Relaxed structures: amorphous SiO2/HfO2 with an oxide layer of 50% Sc and 50% Yb

Each slab has the added oxide between SiO2 below and HfO2 above. Learned potentials melted, quenched and relaxed it. DFT then relaxed only its middle, for up to 12 steps.

A slab (Hf24O108Sc4Si24Yb4), relaxed in r2SCAN:
164
Lattice="10.5 0 0 0 10.5 0 0 0 29" pbc="T T F"
O 7.487 4.775 5.313
O 4.785 4.361 5.422
O 6.222 2.207 5.585
O 9.976 4.324 5.747
O 2.153 3.563 5.782
O 9.567 6.902 5.778
Si 6.265 3.812 5.871
O 1.538 8.068 5.998
O 0.274 1.742 6.072
Si 8.825 5.439 6.076
O 6.051 10.086 6.145
O 8.296 1.01 6.239
O 9.984 9.557 6.167
Si 0.625 3.317 6.316
Si 3.409 4.463 6.305
O 2.889 5.972 6.327
O 4.306 8.141 6.402
Si 10.488 8.053 6.516
Si 6.728 1.001 6.569
Si 9.77 0.587 6.66
Si 2.859 7.511 6.767
Si 5.507 8.925 7.148
O 6.395 3.799 7.492
O 8.242 5.737 7.562
O 6.797 7.999 7.586
O 3.838 4.085 7.839
O 0.604 3.731 7.871
O 6.477 1.127 8.197
O 0.049 7.833 8.168
O 9.853 0.628 8.267
Si 7.15 6.618 8.38
O 2.609 7.785 8.351
Si 5.287 4.387 8.501
O 4.895 9.647 8.467
O 5.663 5.964 8.567
Si 1.262 8.128 9.182
O 1.257 1.819 9.481
Si 0.856 3.398 9.452
Si 0.299 0.526 9.577
Si 6.396 1.997 9.555
O 1.185 9.681 9.591
O 5.443 3.329 9.716
O 7.805 6.936 9.801
O 7.909 2.396 9.877
Si 5.231 9.903 10.051
O 9.974 3.849 10.197
O 2.04 3.976 10.441
O 5.813 0.859 10.521
O 1.111 7.18 10.492
O 6.292 8.851 10.622
Si 8.586 3.417 10.915
O 3.836 9.944 10.872
O 10.033 0.665 10.993
Si 7.238 7.656 11.151
O 7.465 4.499 11.287
O 3.431 2.016 11.796
Si 2.364 3.254 11.903
O 6.226 6.634 11.951
Si 3.596 0.441 12.147
Si 1.18 7.024 12.078
O 8.448 7.931 12.142
Si 10.157 1.568 12.344
O 8.935 2.653 12.308
O 1.028 2.45 12.437
Si 6.819 5.242 12.591
O 2.705 7.453 12.634
O 2.161 10.312 12.699
O 0.432 5.827 12.817
O 2.703 4.375 13.019
O 0.535 8.316 12.991
O 4.627 0.151 13.35
O 5.574 4.686 13.423
Si 2.036 8.861 13.416
O 8.099 5.42 13.592
O 10.017 0.732 13.679
Sc 9.331 7.075 13.736
Sc 4.076 5.991 13.784
O 4.981 7.821 14.508
Sc 1.18 4.872 14.612
O 8.488 8.431 14.931
O 2.562 8.893 14.894
O 0.077 3.262 15.049
Yb 8.544 0.098 15.133
Sc 1.111 1.529 15.17
Hf 4.341 9.916 15.159
O 2.892 5.735 15.348
Yb 8.413 4.066 15.377
O 10.074 5.863 15.524
Hf 6.668 7.809 15.5
O 6.407 10.024 15.554
O 3.08 0.927 15.676
O 10.416 0.295 16.024
O 7.634 1.998 15.992
O 7.056 5.915 15.964
O 5.939 7.85 17.318
Hf 6.55 0.917 17.413
O 1.363 4.591 17.435
O 4.696 10.075 17.35
O 1.402 1.97 17.46
O 4.879 2.137 17.498
O 8.539 4.437 17.503
Hf 10.192 5.841 17.585
Yb 3.058 5.921 17.562
O 8.435 10.424 17.572
O 1.654 9.971 17.749
Hf 3.187 0.922 17.818
O 5.032 4.999 17.755
Hf 10.41 0.539 17.967
Hf 6.817 6.06 18.04
O 8.674 7.057 18.013
O 1.05 7.175 18.067
O 3.456 7.587 18.836
O 6.899 2.265 18.907
Hf 4.939 3.478 19.047
Hf 1.447 3.411 19.058
Hf 5.077 8.751 19.056
Yb 8.258 8.807 19.096
O 10.078 2.174 19.162
Hf 8.484 3.387 19.214
Hf 1.759 8.652 19.173
O 3.171 2.3 19.314
O 6.55 10.156 19.42
O 3.117 4.75 19.509
O 10.225 4.795 19.53
O 10.292 9.712 19.533
O 6.798 4.697 19.612
O 6.553 7.421 19.57
O 3.335 10.059 19.61
O 1.471 3.615 21.222
O 4.973 3.611 21.221
O 8.468 3.613 21.22
O 1.475 8.864 21.226
O 4.968 8.863 21.22
O 8.47 8.862 21.223
O 1.47 0.892 21.418
O 4.969 0.891 21.419
O 8.47 0.889 21.417
O 1.471 6.142 21.417
O 4.971 6.14 21.415
O 8.471 6.141 21.417
Hf 3.22 5.028 21.703
Hf 6.72 5.028 21.703
Hf 10.22 5.029 21.704
Hf 3.219 10.277 21.708
Hf 6.718 10.278 21.705
Hf 10.22 10.279 21.707
Hf 1.47 2.365 22.807
Hf 4.97 2.365 22.808
Hf 8.469 2.366 22.805
Hf 1.472 7.613 22.809
Hf 4.971 7.614 22.805
Hf 8.471 7.614 22.808
O 3.218 1.218 23.234
O 6.72 1.219 23.229
O 10.22 1.22 23.232
O 3.221 3.66 23.179
O 6.72 3.662 23.181
O 10.217 3.661 23.178
O 3.222 6.467 23.23
O 6.721 6.469 23.229
O 10.222 6.469 23.231
O 3.224 8.909 23.185
O 6.718 8.911 23.179
O 10.219 8.91 23.183

A slab (Hf24O108Sc4Si24Yb4), relaxed in r2SCAN:
164
Lattice="10.5 0 0 0 10.5 0 0 0 29" pbc="T T F"
O 8.751 1.072 5.301
O 0.899 1.515 5.418
O 9.747 3.645 5.508
O 7.981 8.925 5.578
O 6.188 0.344 5.778
O 3.649 1.097 5.832
O 9.071 6.394 5.785
Si 9.928 2.061 5.888
Si 7.746 10.481 6.018
O 7.373 4.471 6.157
Si 8.949 4.845 6.29
Si 2.13 1.106 6.416
Si 8.864 7.868 6.46
O 10.311 8.581 6.539
Si 5.07 1.144 6.631
O 5.533 2.681 6.797
O 1.906 10.106 6.993
Si 6.373 3.944 7.308
O 9.815 1.931 7.517
O 2.064 2.247 7.549
O 8.029 0.079 7.624
O 5.334 5.141 7.648
Si 0.784 9.171 7.676
O 9.45 4.824 7.847
O 8.181 7.773 7.945
O 4.922 0.519 8.131
O 1.421 7.861 8.361
Si 9.256 0.728 8.456
O 7.304 3.575 8.601
O 10.433 10.126 8.688
O 3.167 4.187 8.798
Si 4.35 5.271 8.917
Si 2.384 2.801 9.013
O 3.718 6.763 8.996
Si 8.516 4.523 9.157
Si 2.233 7.148 9.545
Si 8.01 7.465 9.503
Si 4.608 0.805 9.696
O 7.811 5.878 9.677
O 3.353 1.801 9.825
O 8.812 1.089 9.95
O 1.061 2.916 9.888
O 9.412 7.955 10.142
O 1.543 5.874 10.217
O 5.076 4.945 10.325
O 4.2 9.899 10.331
O 9.296 3.929 10.424
O 6.794 8.154 10.367
O 5.811 1.431 10.585
O 2.341 8.175 10.835
Si 0.117 3.304 11.114
Si 9.157 0.816 11.515
Si 3.548 9.025 11.503
Si 9.596 8.245 11.715
O 6.604 3.564 11.937
Si 5.551 4.814 11.856
O 4.673 7.929 11.921
O 9.744 9.865 11.903
Si 6.406 1.947 12.006
O 10.221 1.952 11.954
Si 6.448 7.826 11.96
Sc 1.614 6.04 12.173
O 7.773 1.102 12.3
O 0.742 4.173 12.326
O 6.267 6.209 12.304
O 0.171 7.293 12.361
O 8.196 7.801 12.444
O 3.056 9.948 12.73
O 4.363 4.618 12.963
O 5.545 1.616 13.33
O 6.301 8.702 13.415
O 2.302 1.917 13.567
O 2.501 7.26 13.643
Si 2.643 0.362 14.032
Yb 4.665 6.97 14.132
Sc 0.753 3.102 14.25
Yb 4.087 2.909 14.449
Yb 8.181 7.817 14.623
Si 1.213 7.193 14.746
Yb 6.003 10.339 14.737
O 1.015 5.515 14.75
O 1.384 10.242 14.817
O 6.886 6.106 14.852
O 10.296 8.017 14.882
O 3.964 0.555 14.966
O 10.085 1.816 15.091
O 8.211 9.861 15.337
O 4.258 5.409 15.631
O 5.332 8.466 15.775
Hf 10.161 10.429 15.789
O 2.097 3.262 15.88
O 5.487 3.044 16.064
O 2.107 7.469 16.081
Hf 6.206 4.989 16.248
Sc 2.296 5.341 16.493
O 7.685 4.214 17.42
O 0.295 9.302 17.465
O 10.371 1.23 17.604
O 6.457 6.49 17.591
O 0.56 6.244 17.689
Hf 5.022 7.986 17.659
O 3.507 1.414 17.791
Hf 1.724 2.44 17.758
O 7.161 1.452 17.887
O 3.489 6.599 17.904
O 3.357 9.144 17.888
Sc 5.312 2.384 18.003
Hf 1.676 7.945 18.09
Hf 8.832 2.74 18.248
O 0.159 3.669 18.275
O 2.707 4.09 18.308
O 5.393 4.208 18.944
O 5.674 9.395 18.858
Hf 3.433 0.07 19.312
Hf 10.397 5.409 19.348
Hf 7.124 5.452 19.286
O 8.727 9.455 19.257
Hf 10.453 10.401 19.275
Hf 7.154 0.082 19.394
Hf 3.735 5.375 19.427
O 1.757 1.411 19.661
O 8.639 4.099 19.701
O 8.792 6.603 19.733
O 1.654 9.33 19.667
O 5.22 1.293 19.823
O 8.886 1.442 19.838
O 1.772 6.478 19.854
O 5.325 6.65 19.856
O 0.032 0.23 21.45
O 3.533 0.225 21.448
O 7.037 0.223 21.448
O 0.04 5.48 21.455
O 3.532 5.473 21.452
O 7.033 5.474 21.45
O 0.035 2.758 21.641
O 3.535 2.751 21.645
O 7.037 2.75 21.644
O 0.037 8.006 21.644
O 3.535 8 21.647
O 7.037 8 21.645
Hf 1.783 1.639 21.93
Hf 5.284 1.637 21.932
Hf 8.787 1.638 21.934
Hf 1.785 6.887 21.939
Hf 5.285 6.887 21.936
Hf 8.787 6.889 21.934
Hf 0.036 4.224 23.036
Hf 3.534 4.222 23.036
Hf 7.036 4.222 23.034
Hf 0.036 9.476 23.034
Hf 3.536 9.473 23.032
Hf 7.037 9.473 23.033
O 1.784 0.268 23.403
O 5.285 0.266 23.405
O 8.784 0.266 23.409
O 1.785 5.517 23.415
O 5.284 5.515 23.408
O 8.783 5.516 23.406
O 1.783 3.074 23.459
O 5.286 3.074 23.458
O 8.787 3.075 23.462
O 1.785 8.327 23.462
O 5.286 8.325 23.459
O 8.787 8.325 23.461

A slab (Hf24O108Sc4Si24Yb4), relaxed in r2SCAN:
164
Lattice="10.5 0 0 0 10.5 0 0 0 30" pbc="T T F"
O 8.5 3.417 5.457
O 6.526 1.433 5.975
Si 7.221 2.867 6.377
O 3.839 0.305 6.545
O 5.876 3.805 6.59
Si 9.366 3.855 6.846
Si 5.399 0.698 6.942
O 9.153 5.465 6.999
O 0.466 3.497 7.066
O 6.089 9.77 7.209
O 1.533 9.385 7.396
Si 2.679 0.043 7.693
O 8.234 2.994 7.729
O 3.312 3.668 7.69
O 7.688 7.738 7.787
O 1.906 1.447 7.925
Si 4.943 3.433 7.9
Si 1.785 3.06 7.992
O 5.182 1.82 8.132
Si 8.811 6.591 8.12
O 10.291 7.312 8.312
Si 6.584 8.789 8.377
Si 1.046 8.331 8.575
O 2.461 7.602 9.018
O 5.242 8.067 8.999
O 3.459 9.999 9.039
O 5.672 4.279 9.08
O 8.081 5.749 9.317
O 7.314 9.8 9.426
O 1.367 3.552 9.488
Si 3.756 8.474 9.571
O 0.505 9.265 9.789
Si 6.85 4.928 10.072
Si 1.111 3.962 10.981
O 7.667 3.868 11.05
O 0.949 5.584 11.052
Si 7.307 9.806 11.067
O 6.089 5.816 11.237
O 3.807 8.45 11.162
Si 10.328 9.473 11.227
O 8.868 10.168 11.323
O 10.195 3.344 11.378
O 6.22 0.506 11.544
O 10.051 7.89 11.673
O 6.751 8.562 11.892
O 2.254 3.376 11.981
Si 8.892 3.942 12.111
Si 0.069 6.451 12.091
O 0.856 10.334 12.08
O 4.864 3.877 12.341
O 9.306 5.505 12.608
Si 5.676 5.241 12.735
O 3.981 1.552 12.801
Yb 4.905 8.245 12.837
Si 5.573 1.017 12.903
Si 3.555 3.181 12.913
O 4.554 6.215 13.442
O 1.037 6.661 13.374
O 8.849 3.071 13.454
Yb 2.041 0.362 13.621
O 6.552 2.038 13.627
O 6.876 5.015 13.77
O 2.789 8.79 13.81
O 8.679 0.413 14.018
O 5.302 10.326 14.066
Si 1.456 7.942 14.249
Si 8.071 1.909 14.254
O 0.295 9.09 14.377
O 3.217 3.494 14.452
Sc 8.351 6.083 14.863
Si 9.933 10.429 14.938
O 0.571 1.045 14.959
O 7.099 7.585 15.127
Yb 3.345 5.572 15.406
O 3.171 0.233 15.611
Si 4.791 0.356 15.595
O 1.968 7.234 15.607
O 7.974 2.191 15.809
O 5.128 1.847 16.049
O 9.731 7.202 15.994
O 4.452 7.256 16.216
Sc 6.594 3.492 16.343
O 9.29 9.824 16.334
O 7.959 4.973 16.422
Sc 3.077 8.707 16.488
Sc 3.269 2.849 16.605
O 1.987 4.391 16.691
O 4.739 4.438 16.651
O 5.236 9.713 16.678
Hf 6.22 7.764 16.785
Si 10.103 8.463 16.878
O 1.129 9.073 17.18
O 6.437 6.34 18.254
O 3.258 0.868 18.436
O 6.633 3.612 18.437
O 9.558 8.477 18.431
O 10.333 3.485 18.523
Yb 8.605 4.887 18.524
O 3.222 6.058 18.528
O 10.413 6.074 18.486
O 6.753 8.859 18.519
O 6.76 0.863 18.587
O 3.352 3.47 18.581
O 3.372 8.848 18.552
O 10.27 0.613 18.69
Hf 1.472 4.835 18.676
Hf 4.923 4.93 18.795
Hf 1.584 10.24 18.906
Hf 5.047 10.256 18.926
Hf 8.441 10.238 18.957
Hf 3.252 2.262 20.145
Hf 10.249 2.27 20.074
Hf 6.785 2.361 20.073
O 8.406 6.399 20.147
Hf 3.206 7.419 20.069
Hf 10.198 7.353 20.071
Hf 6.725 7.499 20.096
O 4.991 1.186 20.331
O 1.5 6.38 20.338
O 4.988 6.402 20.315
O 1.549 1.164 20.354
O 8.484 1.176 20.357
O 1.393 8.908 20.38
O 1.536 3.683 20.481
O 5.015 3.721 20.508
O 8.463 3.651 20.468
O 5.044 8.977 20.505
O 8.419 8.976 20.552
O 3.229 2.554 22.173
O 6.726 2.558 22.175
O 10.232 2.562 22.171
O 3.231 7.806 22.164
O 6.73 7.809 22.168
O 10.23 7.811 22.172
O 3.23 5.08 22.36
O 6.732 5.084 22.363
O 10.229 5.088 22.369
O 3.232 10.333 22.366
O 6.732 10.337 22.361
O 10.232 10.338 22.358
Hf 1.477 3.969 22.655
Hf 4.98 3.965 22.654
Hf 8.481 3.972 22.656
Hf 1.481 9.22 22.65
Hf 4.982 9.219 22.65
Hf 8.482 9.221 22.651
Hf 3.231 6.553 23.748
Hf 3.231 1.303 23.757
Hf 6.732 1.303 23.756
Hf 10.232 1.305 23.753
Hf 6.731 6.556 23.751
Hf 10.231 6.559 23.757
O 1.477 2.597 24.129
O 4.976 2.598 24.133
O 8.483 2.597 24.126
O 1.483 7.848 24.123
O 4.98 7.848 24.122
O 8.48 7.85 24.124
O 1.479 0.155 24.179
O 4.984 0.156 24.178
O 8.482 0.155 24.179
O 1.483 5.407 24.18
O 4.981 5.407 24.174
O 8.479 5.408 24.185

A slab (Hf24O108Sc4Si24Yb4), relaxed in r2SCAN:
164
Lattice="10.5 0 0 0 10.5 0 0 0 29" pbc="T T F"
O 1.021 2.878 5.314
O 8.848 3.365 5.294
O 9.662 0.844 5.445
O 8.934 8.699 5.442
O 3.728 3.622 5.48
O 1.872 5.429 5.501
O 8.555 5.945 5.524
O 5.6 1.878 5.782
Si 10.038 2.383 5.834
O 6.349 4.383 5.776
Si 2.183 3.877 5.91
Si 7.954 4.515 6.04
O 3.03 7.819 6.128
Si 5.149 3.364 6.228
Si 9.135 7.288 6.243
Si 8.817 10.15 6.177
O 4.617 9.996 6.297
O 7.244 10.468 6.293
O 0.26 7.228 6.421
Si 1.817 6.752 6.456
Si 5.798 0.552 6.673
Si 4.233 8.568 6.963
O 5.679 7.827 7.158
O 10.024 2.492 7.462
O 2.139 3.711 7.531
O 8.223 7.359 7.602
O 8.171 4.303 7.656
O 9.385 9.998 7.678
O 4.959 3.397 7.856
O 2.187 6.271 7.968
O 5.723 0.973 8.255
Si 6.803 7.678 8.327
Si 9.48 3.697 8.404
O 0.044 4.913 8.507
O 3.749 8.803 8.477
O 1.15 9.013 8.475
Si 1.66 4.864 8.563
Si 10.202 9.527 8.959
Si 5.127 2.278 9.054
O 6.601 6.312 9.259
Si 2.451 8.719 9.445
O 6.925 8.879 9.389
O 3.601 1.815 9.5
O 9.23 2.981 9.767
O 9.449 8.377 9.845
O 10.189 0.275 10.075
O 2.077 4.519 10.072
O 5.847 2.74 10.399
O 2.364 7.511 10.452
O 2.599 10.064 10.539
Si 8.012 8.647 10.593
Si 2.968 1.213 10.825
Si 6.974 5.94 10.796
O 7.967 4.634 11.228
Si 9.105 3.422 11.281
O 1.834 2.231 11.387
O 7.706 7.264 11.414
Si 1.639 3.862 11.51
O 5.617 5.503 11.548
O 8.093 9.976 11.485
Si 9.429 0.435 11.554
O 4.723 8.532 11.594
O 0 4.121 11.825
Yb 3.749 6.595 11.839
O 8.868 1.962 11.939
Si 3.656 9.599 12.029
O 3.958 0.73 12.053
Yb 6.014 3.56 12.425
O 2.625 4.615 12.509
O 10.36 10.415 12.731
O 2.639 9.018 13.09
Sc 0.749 8.934 13.662
O 7.654 3.917 13.825
O 4.118 6.353 13.829
Yb 9.584 5.202 14.044
O 4.852 3.538 14.169
O 0.152 7.096 14.166
O 0.817 4.271 14.588
Sc 2.999 4.485 14.675
Si 4.831 6.78 15.221
O 6.295 5.956 15.38
Sc 6.417 3.615 15.475
O 5.062 8.332 15.47
O 0.499 9.37 15.58
O 7.965 9.869 15.65
O 8.884 6.106 15.915
O 9.826 2.141 15.981
O 2.693 3 16.14
Hf 9.582 0.202 16.151
O 3.783 5.938 16.162
Hf 0.306 7.302 16.319
O 7.046 2.034 16.476
Sc 0.709 3.582 16.491
Si 7.408 6.061 16.657
O 1.286 5.625 16.823
Yb 6.336 9.34 16.771
O 7.146 4.552 17.28
O 6.912 7.345 17.508
O 1.89 7.955 17.577
O 4.42 0.556 17.842
O 9.734 7.956 17.78
Hf 8.307 2.592 17.885
O 9.665 4.064 17.854
Hf 3.199 2.419 17.994
O 9.222 0.687 18.058
O 4.265 4.219 18.052
Hf 3.03 6.132 18.096
O 1.773 0.791 18.22
O 4.285 7.834 18.211
Hf 2.924 9.525 18.457
O 1.638 3.433 18.597
O 6.517 9.532 18.999
O 6.765 2.452 19.259
Hf 0.119 0.533 19.549
Hf 5.61 4.269 19.529
Hf 0.165 4.43 19.543
O 1.486 6.069 19.452
Hf 5.811 7.557 19.507
Hf 0.173 7.723 19.507
Hf 5.56 0.708 19.562
O 6.739 5.847 19.677
O 1.455 9.355 19.765
O 4.209 2.372 19.931
O 9.695 2.459 19.942
O 4.234 5.969 19.939
O 9.525 6.048 20.025
O 9.49 9.456 20.059
O 4.155 9.672 20.06
O 0.163 0.731 21.614
O 5.416 0.734 21.634
O 0.163 4.226 21.618
O 5.414 4.233 21.633
O 0.164 7.732 21.616
O 5.416 7.728 21.632
O 2.888 0.73 21.821
O 8.135 0.727 21.818
O 2.889 4.227 21.823
O 8.134 4.229 21.811
O 2.89 7.732 21.823
O 8.135 7.727 21.808
Hf 4.006 2.478 22.119
Hf 9.252 2.479 22.096
Hf 4.007 5.98 22.116
Hf 9.254 5.978 22.096
Hf 4.004 9.481 22.115
Hf 9.252 9.478 22.095
Hf 1.411 0.728 23.204
Hf 6.671 0.726 23.215
Hf 1.415 4.225 23.206
Hf 6.671 4.228 23.212
Hf 1.415 7.729 23.203
Hf 6.673 7.725 23.211
O 0.121 2.478 23.571
O 2.563 2.476 23.64
O 5.377 2.482 23.593
O 7.819 2.479 23.629
O 0.122 5.979 23.57
O 2.562 5.978 23.633
O 5.375 5.98 23.592
O 7.82 5.978 23.627
O 0.119 9.484 23.569
O 2.56 9.479 23.637
O 5.375 9.481 23.587
O 7.819 9.472 23.629

A slab (Hf24O108Sc4Si24Yb4), relaxed in r2SCAN:
164
Lattice="10.5 0 0 0 10.5 0 0 0 29" pbc="T T F"
O 0.058 4.29 5.22
O 0.013 8.662 5.212
O 9.067 2.102 5.328
O 8.322 10.027 5.29
O 1.52 6.485 5.462
O 8.272 7.332 5.485
O 6.614 1.457 5.609
O 2.605 4.09 5.585
O 2.578 8.879 5.551
O 8.034 4.657 5.682
Si 9.26 3.594 5.888
Si 1.286 8.006 5.94
Si 9.034 8.709 5.861
Si 8.101 0.973 5.964
Si 1.323 4.971 5.959
O 4.821 10.1 5.975
O 4.25 2.17 6.069
O 4.728 7.453 6.106
O 4.949 4.838 6.407
Si 3.943 8.838 6.402
Si 5.319 1.043 6.465
Si 3.852 3.66 6.497
Si 8.076 6.075 6.489
Si 5.199 6.271 7.111
O 6.773 6.34 7.373
O 9.481 3.463 7.506
O 9.126 8.83 7.486
O 8.233 0.871 7.587
O 1.112 4.947 7.587
O 9.29 6.03 7.57
O 1.049 8.034 7.552
O 3.565 8.89 7.98
O 5.707 0.946 8.055
O 3.523 3.583 8.057
Si 10.117 4.784 8.21
Si 10.39 8.672 8.488
O 4.507 6.543 8.559
Si 7.152 0.854 8.806
O 1.491 1.993 8.834
O 0.357 10.103 8.982
Si 3.84 7.884 9.204
Si 2.796 2.984 9.369
O 7.159 2.194 9.708
O 10.282 7.637 9.729
Si 0.753 0.908 9.835
O 9.993 4.621 9.793
O 7.042 10.049 9.811
O 2.467 7.732 10.074
O 4.961 8.465 10.18
O 2.258 4.238 10.318
O 4.025 2.466 10.356
O 9.932 1.518 10.481
Si 1.016 7.585 10.758
Si 5.924 9.523 10.896
O 1.824 0.5 10.965
Hf 5.856 2.161 11.176
Yb 9.463 3.29 11.271
O 4.978 0.299 11.398
O 1.101 6.269 11.689
O 7.374 3.688 11.829
Si 1.828 4.799 11.756
O 0.552 8.657 11.919
O 7.337 1.029 12.137
O 6.402 8.807 12.276
Yb 3.025 0.331 12.502
O 0.819 3.796 12.539
O 3.508 8.748 12.842
O 2.946 5.184 12.926
O 8.837 7.247 12.935
Si 9.988 8.404 13.124
O 5.409 2.913 13.167
Si 8.266 0.596 13.313
Si 6.695 3.956 13.254
O 6.662 5.574 13.409
O 9.112 9.719 13.411
O 9.459 1.732 13.48
Sc 2.392 7.171 13.863
Hf 5.222 8.848 13.873
Si 7.834 6.542 14.004
O 1.669 1.419 14.14
O 4.642 0.198 14.404
O 0.453 8.06 14.386
Yb 2.141 3.96 14.538
Si 0.136 1.686 14.635
O 7.346 3.358 14.627
O 7.292 0.422 14.659
O 6.868 7.605 14.866
O 8.854 5.722 14.987
Hf 5.743 1.871 15.219
O 1.641 5.9 15.167
O 3.878 8.092 15.238
O 0.102 3.172 15.351
O 4.151 3.211 15.459
O 10.061 0.604 15.771
Yb 10.485 6.812 16.194
Sc 3.553 9.907 16.221
Sc 8.123 9.863 16.245
Hf 8.579 3.935 16.263
O 4.628 1.116 16.818
O 7.208 2.156 16.788
O 7.196 5.135 16.949
O 8.685 7.968 16.866
Hf 6.731 7 16.979
O 6.308 9.225 16.961
O 1.654 9.727 16.99
O 10 5.056 17.244
O 2.74 4.687 17.268
Hf 3.714 2.836 17.382
O 1.835 2.086 17.573
Hf 0.373 0.716 17.67
O 9.643 2.475 17.962
Sc 0.884 3.921 18.036
O 3.847 9.166 18.039
O 5.03 6.819 18.083
O 8.989 10.266 18.136
O 0.331 7.731 18.428
Hf 7.805 1.886 18.749
O 4.792 3.724 18.726
Hf 3.82 5.428 18.949
O 7.207 7.736 18.898
Hf 2.112 8.74 18.873
Hf 5.603 9.028 18.895
Hf 9.065 8.412 19.024
O 6.431 0.282 19.314
O 1.01 10.307 19.414
O 2.24 4.111 19.541
O 7.337 3.55 19.578
O 2.553 6.933 19.754
O 8.44 1.281 20.561
O 3.326 9.507 20.607
O 0.485 1.915 20.744
O 0.229 5.225 20.884
O 8.405 6.222 20.907
O 4.988 5.436 21.023
O 8.577 9.053 20.963
O 5.892 8.81 21.104
Hf 1.781 0.26 21.304
Hf 1.496 3.605 21.269
Hf 6.48 3.918 21.29
Hf 6.922 0.156 21.372
O 5.785 1.996 21.445
Hf 1.388 6.867 21.526
O 0.93 8.836 21.64
O 2.808 2.156 21.796
Hf 7.059 7.339 22.052
Hf 9.479 1.841 22.214
O 8.113 3.336 22.336
O 2.424 5.062 22.275
Hf 9.268 5.149 22.432
Hf 4.267 8.976 22.507
O 6.99 5.412 22.738
O 2.971 7.389 22.733
Hf 9.652 9.12 22.673
O 0.3 0.391 22.825
Hf 4.278 5.649 22.838
O 8.302 0.297 22.88
Hf 4.394 1.746 22.877
O 0.076 3.529 22.857
O 10.351 6.809 22.918
O 3.073 0.038 23.037
O 5.586 0.057 22.998
O 5.356 7.362 23.271
O 4.725 3.696 23.352
O 8.118 8.098 23.445

A slab (Hf24O108Sc4Si24Yb4), relaxed in r2SCAN:
164
Lattice="10.5 0 0 0 10.5 0 0 0 29" pbc="T T F"
O 4.976 3.59 5.404
O 7.311 4.863 5.455
O 5.118 6.359 5.464
O 6.064 8.851 5.516
O 5.819 0.955 5.605
O 8.28 0.032 5.737
O 8.697 2.614 5.71
O 0.345 1.408 5.783
O 3.318 1.573 5.882
Si 5.746 4.946 5.92
O 3.46 8.271 6.119
Si 6.719 10.214 6.141
Si 4.845 2.131 6.156
O 9.864 5.05 6.213
Si 5.002 7.804 6.194
Si 9.296 1.217 6.286
Si 8.514 4.124 6.268
Si 1.825 1.175 6.46
O 1.703 10.051 6.466
O 1.164 7.209 6.671
Si 2.095 8.552 6.946
Si 0.31 5.913 7.245
O 5.679 4.941 7.553
O 1.847 2.175 7.748
O 5.481 2.404 7.666
O 7.958 3.794 7.764
O 5.318 7.782 7.794
O 6.62 9.999 7.778
O 9.252 0.925 7.916
O 1.253 4.799 7.978
Si 6.4 3.652 8.237
O 9.771 6.56 8.271
O 2.117 8.838 8.544
Si 1.799 3.466 8.727
Si 5.643 9.071 8.727
O 8.858 8.914 8.945
O 4.357 10.012 9.045
Si 9.032 0.066 9.281
Si 9.487 7.507 9.518
O 3.122 3.877 9.59
Si 2.861 9.788 9.629
O 6.435 3.741 9.8
O 2.346 0.768 9.891
O 0.776 2.866 9.884
O 10.344 0.314 10.198
O 7.819 0.717 10.183
O 6.118 8.584 10.194
O 2.845 6.321 10.433
O 8.355 6.711 10.369
O 0.348 7.57 10.392
Si 1.007 1.399 10.597
Si 3.189 4.79 10.949
Si 1.826 7.45 11.044
O 2.537 8.921 10.971
Si 6.15 3.803 11.35
O 4.696 4.502 11.598
Si 7.367 0.978 11.739
Si 7.901 6.35 11.849
Si 5.961 8.714 11.831
O 6.357 2.287 11.882
O 7.188 4.874 12.049
O 1.28 1.475 12.158
O 2.188 4.536 12.176
O 6.67 10.112 12.239
O 6.736 7.35 12.389
O 4.567 8.628 12.543
O 1.701 7.178 12.636
O 8.597 1.273 12.732
O 9.136 6.513 12.86
Yb 2.931 8.596 13.798
Hf 1.89 5.516 13.914
Yb 1.617 1.708 14.142
Si 8.948 0.98 14.31
Yb 5.936 5.853 14.343
O 3.712 6.178 14.543
Si 9.204 6.165 14.456
O 9.62 10.03 14.476
O 0.026 5.21 14.607
O 10.093 2.114 14.721
O 2.364 3.725 14.778
O 1.738 10.126 14.801
O 8.011 5.158 14.856
O 7.673 1.189 15.269
O 3.624 1.393 15.333
O 1.542 7.402 15.274
O 6.306 7.483 15.425
O 9.168 7.473 15.405
O 5.636 4.226 15.662
O 3.866 8.767 15.678
Hf 0.168 8.936 15.75
Hf 3.957 3.208 15.946
Yb 9.404 3.752 16.008
Sc 3.356 7.033 16.436
Sc 3.085 10.297 16.515
Hf 7.448 8.064 16.843
Sc 6.854 1.251 17.059
O 9.152 9.209 17.192
O 6.114 9.792 17.24
O 7.82 3.105 17.261
O 1.212 9.715 17.347
O 2.761 3.327 17.488
O 10.086 5.394 17.468
O 4.753 5.855 17.509
O 5.196 2.524 17.594
O 10.465 2.821 17.686
O 7.48 6.244 17.723
Hf 6.369 4.52 17.845
O 2.252 6.268 18.062
Hf 1.198 4.428 18.274
O 3.508 9.271 18.378
O 8.04 0.926 18.75
O 2.519 1.104 19.082
Hf 9.055 2.66 19.107
Sc 8.996 5.887 19.133
O 7.387 8.565 19.05
Hf 5.413 9.47 19.101
Hf 3.81 2.555 19.231
Hf 9.05 9.648 19.185
Hf 3.818 5.921 19.305
Hf 1.711 9.84 19.267
O 7.821 4.278 19.369
O 5.175 4.343 19.596
O 0.053 8.258 19.647
O 10.482 0.617 19.726
O 5.179 0.861 19.738
O 2.619 4.27 19.749
O 10.363 4.316 19.797
O 4.961 7.622 19.784
O 3.877 2.581 21.362
O 9.128 2.576 21.361
O 3.879 6.074 21.357
O 9.127 6.079 21.357
O 3.877 9.59 21.354
O 9.125 9.589 21.353
O 1.152 2.579 21.561
O 6.402 2.575 21.551
O 1.149 6.076 21.554
O 6.401 6.072 21.558
O 1.15 9.58 21.551
O 6.399 9.575 21.554
Hf 0.034 0.829 21.846
Hf 5.284 0.826 21.843
Hf 0.036 4.325 21.849
Hf 5.284 4.322 21.848
Hf 0.037 7.829 21.841
Hf 5.289 7.824 21.844
Hf 2.62 2.577 22.948
Hf 7.867 2.573 22.944
Hf 2.622 6.076 22.94
Hf 7.872 6.072 22.942
Hf 2.621 9.58 22.938
Hf 7.872 9.577 22.94
O 3.91 0.829 23.316
O 9.159 0.825 23.318
O 3.912 4.327 23.32
O 9.159 4.328 23.317
O 3.913 7.829 23.31
O 9.164 7.83 23.31
O 1.468 0.826 23.372
O 6.716 0.826 23.369
O 1.471 4.33 23.375
O 6.72 4.321 23.373
O 1.475 7.828 23.363
O 6.725 7.824 23.369
